Relaxed structures: AgAuPbO2

In AgAuPbO2, every Pb atom was replaced by Sr or Sn. Each began in the structure of AgAuPbO2, and the atoms and the lattice relaxed within its symmetry.

AgAuPbO2 (C2/c), relaxed in PBEsol (VASP):
{"group": "C2/c", "cell": {"a": 8.471, "b": 8.837, "c": 6.105, "beta": 131.25}, "sites": [["Ag", "4d", 0.25, 0.25, 0.5], ["Au", "4a", 0, 0, 0], ["O", "8f", 0.1933, 0.4435, 0.257], ["Pb", "4e", 0, 0.3745, 0.75]]}

AgAuPbO2 (C2/c), relaxed in SCAN+rVV10 (VASP):
{"group": "C2/c", "cell": {"a": 8.421, "b": 8.933, "c": 6.134, "beta": 131.39}, "sites": [["Ag", "4d", 0.25, 0.25, 0.5], ["Au", "4a", 0, 0, 0], ["O", "8f", 0.193, 0.4436, 0.2573], ["Pb", "4e", 0, 0.3762, 0.75]]}

AgAuPbO2 (C2/c), relaxed in LDA (SIESTA) (doubtful: it relaxed to a cell whose proportions differ from the given one's by over 8%):
{"group": "C2/c", "cell": {"a": 8.518, "b": 8.377, "c": 5.998, "beta": 130.71}, "sites": [["Ag", "4d", 0.25, 0.25, 0.5], ["Au", "4a", 0, 0, 0], ["O", "8f", 0.1928, 0.4501, 0.2461], ["Pb", "4e", 0, 0.3611, 0.75]]}

AgAuSrO2 (C2/c), unstable to distortion according to a learned potential, relaxed in PBEsol (VASP):
{"group": "C2/c", "cell": {"a": 8.503, "b": 8.184, "c": 6.489, "beta": 129.84}, "sites": [["Ag", "4c", 0.25, 0.25, 0], ["Au", "4a", 0, 0, 0], ["O", "8f", 0.2097, 0.4183, 0.7295], ["Sr", "4e", 0, 0.3822, 0.25]]}

AgAuSrO2 (C2/c), unstable to distortion according to a learned potential, relaxed in SCAN+rVV10 (VASP):
{"group": "C2/c", "cell": {"a": 8.313, "b": 8.071, "c": 6.572, "beta": 128.98}, "sites": [["Ag", "4a", 0, 0, 0], ["Au", "4d", 0.25, 0.25, 0.5], ["O", "8f", 0.2413, 0.1605, 0.778], ["Sr", "4e", 0, 0.3711, 0.75]]}

AgAuSrO2 (C2/c), unstable to distortion according to a learned potential, relaxed in LDA (SIESTA):
{"group": "C2/c", "cell": {"a": 8.174, "b": 7.836, "c": 6.404, "beta": 127.79}, "sites": [["Ag", "4c", 0.25, 0.25, 0], ["Au", "4a", 0, 0, 0], ["O", "8f", 0.2103, 0.4143, 0.7154], ["Sr", "4e", 0, 0.3742, 0.25]]}

AgAuSnO2 (C2/c), relaxed in PBEsol (VASP):
{"group": "C2/c", "cell": {"a": 8.231, "b": 8.854, "c": 5.815, "beta": 129.91}, "sites": [["Ag", "4d", 0.25, 0.25, 0.5], ["Au", "4a", 0, 0, 0], ["O", "8f", 0.1843, 0.4499, 0.2455], ["Sn", "4e", 0, 0.3806, 0.75]]}

AgAuSnO2 (C2/c), relaxed in SCAN+rVV10 (VASP):
{"group": "C2/c", "cell": {"a": 8.158, "b": 8.977, "c": 5.819, "beta": 129.75}, "sites": [["Ag", "4d", 0.25, 0.25, 0.5], ["Au", "4a", 0, 0, 0], ["O", "8f", 0.1842, 0.4507, 0.2457], ["Sn", "4e", 0, 0.3828, 0.75]]}

AgAuSnO2 (C2/c), relaxed in LDA (SIESTA) (doubtful: it relaxed to a cell whose proportions differ from the given one's by over 8%):
{"group": "C2/c", "cell": {"a": 8.286, "b": 8.448, "c": 5.754, "beta": 129.8}, "sites": [["Ag", "4d", 0.25, 0.25, 0.5], ["Au", "4a", 0, 0, 0], ["O", "8f", 0.1835, 0.4547, 0.2366], ["Sn", "4e", 0, 0.3699, 0.75]]}

AgAuSnO2 (C2/c), held on the lattice of AgAuPbO2, relaxed in r2SCAN (VASP):
{"group": "C2/c", "cell": {"a": 8.51, "b": 9.083, "c": 6.209, "beta": 131.71}, "sites": [["Ag", "4d", 0.25, 0.25, 0.5], ["Au", "4a", 0, 0, 0], ["O", "8f", 0.1857, 0.4475, 0.252], ["Sn", "4e", 0, 0.3935, 0.75]]}

AgAuSnO2 (C2/c), held on the lattice of AgAuPbO2, relaxed in PBEsol (VASP):
{"group": "C2/c", "cell": {"a": 8.471, "b": 8.836, "c": 6.105, "beta": 131.25}, "sites": [["Ag", "4d", 0.25, 0.25, 0.5], ["Au", "4a", 0, 0, 0], ["O", "8f", 0.1868, 0.4484, 0.2488], ["Sn", "4e", 0, 0.3865, 0.75]]}

AgAuSnO2 (C2/c), held on the lattice of AgAuPbO2, relaxed in SCAN+rVV10 (VASP):
{"group": "C2/c", "cell": {"a": 8.421, "b": 8.932, "c": 6.134, "beta": 131.39}, "sites": [["Ag", "4d", 0.25, 0.25, 0.5], ["Au", "4a", 0, 0, 0], ["O", "8f", 0.1863, 0.4496, 0.2496], ["Sn", "4e", 0, 0.3877, 0.75]]}

AgAuSnO2 (C2/c), held on the lattice of AgAuPbO2, relaxed in LDA (SIESTA) (doubtful: it relaxed to a cell whose proportions differ from the given one's by over 8%):
{"group": "C2/c", "cell": {"a": 8.517, "b": 8.377, "c": 5.998, "beta": 130.71}, "sites": [["Ag", "4d", 0.25, 0.25, 0.5], ["Au", "4a", 0, 0, 0], ["O", "8f", 0.186, 0.454, 0.2374], ["Sn", "4e", 0, 0.3745, 0.75]]}
